Relaxed structures: P63/mmc MnSb(10-11) on Cmcm ZrSi(111)

4 cells of MnSb(10-11) on 4 of ZrSi(111), with [1-210] along [3-1-2]; the film is strained by +1.8% and −4.1% in the plane and +1.2% along its normal. The learned potential PET-MAD placed the film on the substrate, for up to three pairs of terminations. DFT then relaxed up to 6 Å on each side of the interface, with the rest of the substrate held and the rest of the film rigid, and the same atoms of each slab alone.

The interface (32 Mn, 32 Sb, 40 Si and 40 Zr atoms), relaxed in r2SCAN+rVV10:
144
Lattice="6.6438 5.1428 0 -7.9554 10.2856 0 0 0 38.4" pbc="T T F"
Si 0.139 4.822 7.385
Si 5.45 4.822 7.385
Si -3.838 9.965 7.385
Si 1.472 9.965 7.385
Zr 0.047 2.155 7.757
Zr -3.93 7.298 7.757
Zr 1.38 7.298 7.757
Zr -2.597 12.441 7.757
Zr -2.607 4.222 8.243
Zr 2.703 4.222 8.243
Si -1.309 6.624 8.151
Si 4.002 6.624 8.151
Zr -6.585 9.365 8.243
Zr -1.274 9.365 8.243
Si -5.286 11.766 8.151
Si 0.025 11.766 8.151
Si -1.268 2.442 10.05
Si -5.245 7.585 10.05
Si 0.065 7.585 10.05
Si -3.912 12.728 10.05
Zr 0.044 4.86 10.202
Zr 5.355 4.86 10.202
Zr -3.933 10.003 10.202
Zr 1.377 10.003 10.202
Zr 1.331 1.773 10.73
Zr -2.647 6.915 10.73
Zr 2.664 6.915 10.73
Zr -1.314 12.058 10.73
Si -2.705 4.189 10.925
Si 2.606 4.189 10.925
Si -6.682 9.332 10.925
Si -1.372 9.332 10.925
Si -1.256 5.148 12.595
Si 4.055 5.148 12.595
Si -5.234 10.291 12.595
Si 0.077 10.291 12.595
Zr -1.294 2.414 12.769
Zr -5.272 7.557 12.769
Zr 0.039 7.557 12.769
Zr -3.939 12.699 12.769
Zr 1.315 4.482 13.306
Zr -2.662 9.624 13.306
Zr 2.648 9.624 13.306
Zr -1.329 14.767 13.306
Si 1.277 1.747 13.479
Si -2.7 6.89 13.479
Si 2.611 6.89 13.479
Si -1.367 12.033 13.479
Si 2.715 2.726 15.142
Si -1.259 7.885 15.154
Si 4.046 7.863 15.203
Si 0.075 13.017 15.181
Zr -1.297 5.137 15.321
Zr -5.278 10.279 15.345
Zr 0.025 10.294 15.342
Zr 3.987 5.141 15.356
Zr 1.313 7.225 15.849
Zr -2.673 12.36 15.824
Zr -0.038 2.054 15.894
Zr -3.987 7.236 15.892
Si 1.287 4.475 16.016
Si 2.608 9.631 16.022
Si -2.684 9.644 16.052
Si -1.395 14.756 16.061
Si -2.599 5.49 17.684
Si -6.607 10.611 17.714
Zr 2.66 2.686 17.846
Si 2.645 5.422 17.839
Zr -1.311 7.895 17.868
Si -1.238 10.599 17.855
Zr 0.07 13.044 17.943
Zr 3.942 7.88 17.993
Zr -0.052 4.768 18.309
Zr -3.97 10.017 18.45
Zr 1.375 10.004 18.379
Zr 5.221 4.789 18.49
Si 1.201 7.226 18.549
Si -2.589 12.421 18.495
Si -3.928 7.292 18.739
Si -0.023 2.062 18.77
Mn -2.214 5.882 20.018
Mn -6.935 10.383 20.07
Mn 2.285 4.288 20.32
Mn -3.976 12.559 20.351
Mn 1.581 8.431 20.532
Sb 3.378 6.705 20.987
Sb -6.118 8.062 20.999
Sb -0.345 4.398 21.233
Sb -2.704 10.49 21.223
Mn -3.417 7.916 21.293
Mn -0.015 10.506 21.278
Mn -0.686 1.721 21.374
Sb -2.56 14.455 21.539
Sb -0.693 7.746 21.604
Sb -4.001 5.28 21.819
Sb 1.943 1.805 21.859
Mn 1.139 6.079 22.815
Mn -2.362 3.401 22.918
Mn -4.765 9.843 22.889
Mn -1.407 12.371 22.898
Sb -0.885 1.55 24.242
Sb 2.41 4.154 24.23
Sb -3.25 7.98 24.217
Sb 0.093 10.54 24.225
Mn 5.141 4.008 24.375
Mn -0.489 7.857 24.408
Mn 1.854 1.433 24.509
Mn -3.772 5.281 24.503
Sb -1.026 5.181 24.691
Sb 2.276 7.749 24.704
Sb -6.72 9.022 24.689
Sb -3.376 11.588 24.708
Mn 0.419 3.271 25.952
Mn 3.741 5.842 25.952
Mn -5.219 7.128 25.952
Mn -1.897 9.699 25.952
Sb -3.765 5.247 27.233
Sb -0.443 7.819 27.233
Sb -6.082 11.676 27.233
Sb -2.76 14.247 27.233
Mn -1.018 5.128 27.489
Mn 2.304 7.7 27.489
Mn -6.656 8.985 27.489
Mn -3.334 11.557 27.489
Sb -1.592 2.438 27.745
Sb 1.73 5.009 27.745
Sb -3.909 8.867 27.745
Sb -0.587 11.438 27.745
Mn -0.138 0.558 29.026
Mn 3.184 3.129 29.026
Mn -2.454 6.986 29.026
Mn 0.867 9.558 29.026
Sb -1 5.106 30.307
Sb 2.322 7.677 30.307
Sb -6.639 8.963 30.307
Sb -3.317 11.534 30.307
Mn -1.575 2.415 30.563
Mn 1.747 4.987 30.563
Mn -3.891 8.844 30.563
Mn -0.569 11.415 30.563
Sb 1.173 2.296 30.819
Sb 4.495 4.868 30.819
Sb -4.466 6.154 30.819
Sb -1.144 8.725 30.819

The strained slab of P63/mmc MnSb(10-11) alone (32 Mn and 32 Sb atoms), relaxed in r2SCAN+rVV10:
64
Lattice="6.6438 5.1428 0 -7.9554 10.2856 0 0 0 25.6" pbc="T T F"
Mn -1.655 6.071 7.594
Mn 1.667 8.642 7.594
Mn -7.294 9.928 7.594
Mn -3.972 12.499 7.594
Sb -0.173 4.153 8.578
Sb 3.149 6.724 8.578
Sb -5.811 8.01 8.578
Sb -2.49 10.581 8.578
Mn -0.833 1.573 9.029
Mn 2.489 4.145 9.029
Mn -3.15 8.002 9.029
Mn 0.172 10.573 9.029
Sb 1.892 1.484 9.072
Sb 5.214 4.056 9.072
Sb -3.747 5.341 9.072
Sb -0.425 7.913 9.072
Mn -2.27 3.43 10.383
Mn 1.052 6.002 10.383
Mn -4.586 9.859 10.383
Mn -1.265 12.43 10.383
Sb -0.822 1.558 11.777
Sb 2.5 4.13 11.777
Sb -3.139 7.987 11.777
Sb 0.183 10.558 11.777
Mn -3.716 5.299 11.906
Mn -0.394 7.871 11.906
Mn -6.032 11.728 11.906
Mn -2.711 14.299 11.906
Sb -0.979 5.195 12.176
Sb 2.343 7.766 12.176
Sb -6.618 9.052 12.176
Sb -3.296 11.623 12.176
Mn 0.487 3.298 13.44
Mn 3.809 5.869 13.44
Mn -5.151 7.155 13.44
Mn -1.829 9.726 13.44
Sb -3.697 5.274 14.721
Sb -0.375 7.846 14.721
Sb -6.014 11.703 14.721
Sb -2.692 14.274 14.721
Mn -0.95 5.156 14.977
Mn 2.372 7.727 14.977
Mn -6.588 9.013 14.977
Mn -3.266 11.584 14.977
Sb -1.524 2.465 15.234
Sb 1.798 5.037 15.234
Sb -3.841 8.894 15.234
Sb -0.519 11.465 15.234
Mn -0.07 0.585 16.514
Mn 3.252 3.156 16.514
Mn -2.386 7.013 16.514
Mn 0.935 9.585 16.514
Sb -0.932 5.133 17.795
Sb 2.39 7.704 17.795
Sb -6.571 8.99 17.795
Sb -3.249 11.561 17.795
Mn -1.506 2.442 18.051
Mn 1.815 5.014 18.051
Mn -3.823 8.871 18.051
Mn -0.501 11.442 18.051
Sb 1.241 2.324 18.308
Sb 4.563 4.895 18.308
Sb -4.398 6.181 18.308
Sb -1.076 8.752 18.308

The interface (32 Mn, 32 Sb, 40 Si and 40 Zr atoms), relaxed in r2SCAN+rVV10:
144
Lattice="6.6438 5.1428 0 -7.9554 10.2856 0 0 0 38.4" pbc="T T F"
Si 0.139 4.822 7.064
Si 5.45 4.822 7.064
Si -3.838 9.965 7.064
Si 1.472 9.965 7.064
Zr 0.047 2.155 7.436
Zr -3.93 7.298 7.436
Zr 1.38 7.298 7.436
Zr -2.597 12.441 7.436
Si -1.309 6.624 7.83
Si 4.002 6.624 7.83
Si -5.286 11.766 7.83
Si 0.025 11.766 7.83
Zr -2.607 4.222 7.922
Zr 2.703 4.222 7.922
Zr -6.585 9.365 7.922
Zr -1.274 9.365 7.922
Si -1.268 2.442 9.729
Si -5.245 7.585 9.729
Si 0.065 7.585 9.729
Si -3.912 12.728 9.729
Zr 0.044 4.86 9.881
Zr 5.355 4.86 9.881
Zr -3.933 10.003 9.881
Zr 1.377 10.003 9.881
Zr 1.331 1.773 10.409
Zr -2.647 6.915 10.409
Zr 2.664 6.915 10.409
Zr -1.314 12.058 10.409
Si -2.705 4.189 10.604
Si 2.606 4.189 10.604
Si -6.682 9.332 10.604
Si -1.372 9.332 10.604
Si -1.256 5.148 12.274
Si 4.055 5.148 12.274
Si -5.234 10.291 12.274
Si 0.077 10.291 12.274
Zr -1.294 2.414 12.448
Zr -5.272 7.557 12.448
Zr 0.039 7.557 12.448
Zr -3.939 12.699 12.448
Zr 1.315 4.482 12.985
Zr -2.662 9.624 12.985
Zr 2.648 9.624 12.985
Zr -1.329 14.767 12.985
Si 1.277 1.747 13.158
Si -2.7 6.89 13.158
Si 2.611 6.89 13.158
Si -1.367 12.033 13.158
Si 2.724 2.731 14.821
Si -1.261 7.884 14.845
Si 0.09 13.006 14.85
Si 4.044 7.878 14.857
Zr -1.301 5.143 15.003
Zr 4.005 5.144 15.012
Zr -5.278 10.287 15.015
Zr 0.024 10.286 15.044
Zr -0.022 2.08 15.518
Zr -2.659 12.354 15.54
Zr -3.983 7.23 15.581
Zr 1.319 7.226 15.561
Si 1.293 4.492 15.702
Si 2.633 9.642 15.736
Si -1.338 14.756 15.672
Si -2.701 9.641 15.765
Si -6.64 10.58 17.433
Zr 2.667 2.723 17.514
Si 2.692 5.426 17.498
Si -2.565 5.465 17.495
Si -1.283 10.623 17.52
Zr -1.301 7.906 17.565
Zr 3.965 7.864 17.61
Zr 0.041 13.011 17.602
Zr 5.265 4.826 17.946
Zr 0.008 4.789 18.061
Zr 1.352 9.961 18.098
Si -0.072 2.082 18.218
Zr -4.04 10.045 18.235
Si 1.286 7.21 18.321
Si -3.955 7.316 18.335
Si -2.635 12.452 18.36
Mn 2.629 4.733 20.078
Sb 2.151 1.887 20.32
Sb -0.312 8.551 20.33
Mn -0.783 2.053 20.541
Sb -3.67 5.725 20.542
Mn -3.044 8.419 20.53
Sb -5.788 8.77 20.521
Mn 0.219 11.273 20.648
Sb 5.319 4.471 20.716
Sb 3.167 7.34 20.721
Sb -2.532 11.116 20.802
Sb -0.032 4.645 20.94
Mn -1.532 6.604 22.055
Mn 1.641 9.127 22.112
Mn -7.172 10.527 22.111
Mn -3.948 13.001 22.212
Sb -3.021 8.49 23.345
Sb -0.762 2.068 23.357
Sb 2.57 4.646 23.361
Sb 0.272 11.062 23.427
Mn -5.759 8.602 23.51
Mn -0.171 4.751 23.638
Mn 3.149 7.308 23.607
Mn -2.471 11.165 23.663
Sb -2.929 4.849 23.865
Sb 0.41 7.423 23.904
Sb -5.208 11.275 23.903
Sb -1.863 13.857 23.905
Mn -4.364 6.779 25.143
Mn 1.266 2.915 25.152
Mn 4.591 5.473 25.162
Mn -1.058 9.332 25.168
Sb -0.201 4.808 26.409
Sb 3.121 7.379 26.409
Sb -5.84 8.665 26.409
Sb -2.518 11.236 26.409
Mn -2.949 4.926 26.666
Mn 0.373 7.498 26.666
Mn -5.265 11.355 26.666
Mn -1.944 13.926 26.666
Sb -0.057 1.188 26.922
Sb 3.265 3.76 26.922
Sb -2.374 7.617 26.922
Sb 0.948 10.188 26.922
Mn -1.512 3.069 28.203
Mn 1.81 5.64 28.203
Mn -3.829 9.497 28.203
Mn -0.507 12.069 28.203
Sb -2.966 4.949 29.483
Sb 0.356 7.521 29.483
Sb -5.283 11.378 29.483
Sb -1.961 13.949 29.483
Mn -0.075 1.211 29.739
Mn 3.247 3.782 29.739
Mn -2.392 7.64 29.739
Mn 0.93 10.211 29.739
Sb 0.5 3.901 29.996
Sb 3.821 6.473 29.996
Sb -5.139 7.758 29.996
Sb -1.817 10.33 29.996
Mn -0.955 5.782 31.276
Mn 2.367 8.353 31.276
Mn -6.594 9.639 31.276
Mn -3.272 12.21 31.276

The strained slab of P63/mmc MnSb(10-11) alone (32 Mn and 32 Sb atoms), relaxed in r2SCAN+rVV10:
64
Lattice="6.6438 5.1428 0 -7.9554 10.2856 0 0 0 25.6" pbc="T T F"
Sb 1.976 1.998 7.432
Sb 5.298 4.57 7.432
Sb -3.662 5.855 7.432
Sb -0.341 8.427 7.432
Mn -0.756 2.096 7.769
Sb -0.098 4.678 7.843
Mn 2.566 4.668 7.769
Sb 3.224 7.25 7.843
Sb -5.737 8.536 7.843
Mn -3.073 8.525 7.769
Sb -2.414 11.106 7.844
Mn 0.25 11.097 7.769
Mn -1.567 6.579 9.106
Mn 1.755 9.15 9.106
Mn -7.206 10.436 9.107
Mn -3.884 13.008 9.106
Sb -0.692 2.015 10.512
Sb 2.63 4.586 10.512
Sb -3.009 8.443 10.512
Sb 0.313 11.015 10.512
Mn -0.112 4.697 10.639
Mn 3.21 7.268 10.639
Mn -5.75 8.554 10.639
Mn -2.428 11.126 10.639
Sb -2.867 4.826 10.882
Sb 0.455 7.397 10.882
Sb -5.184 11.254 10.882
Sb -1.862 13.826 10.882
Mn 1.319 2.848 12.229
Mn 4.641 5.419 12.229
Mn -4.32 6.705 12.229
Mn -0.998 9.276 12.229
Sb -0.15 4.748 13.44
Sb 3.172 7.319 13.44
Sb -5.789 8.605 13.44
Sb -2.467 11.176 13.44
Mn -2.898 4.867 13.697
Mn 0.424 7.438 13.697
Mn -5.214 11.295 13.697
Mn -1.893 13.867 13.697
Sb -0.006 1.129 13.953
Sb 3.316 3.7 13.953
Sb -2.323 7.557 13.953
Sb 0.999 10.129 13.953
Mn -1.461 3.009 15.234
Mn 1.861 5.58 15.234
Mn -3.778 9.438 15.234
Mn -0.456 12.009 15.234
Sb -2.915 4.889 16.514
Sb 0.407 7.461 16.514
Sb -5.232 11.318 16.514
Sb -1.91 13.889 16.514
Mn -0.024 1.151 16.771
Mn 3.298 3.723 16.771
Mn -2.341 7.58 16.771
Mn 0.981 10.151 16.771
Sb 0.551 3.842 17.027
Sb 3.872 6.413 17.027
Sb -5.088 7.699 17.027
Sb -1.766 10.27 17.027
Mn -0.904 5.722 18.308
Mn 2.418 8.294 18.308
Mn -6.543 9.579 18.308
Mn -3.221 12.151 18.308
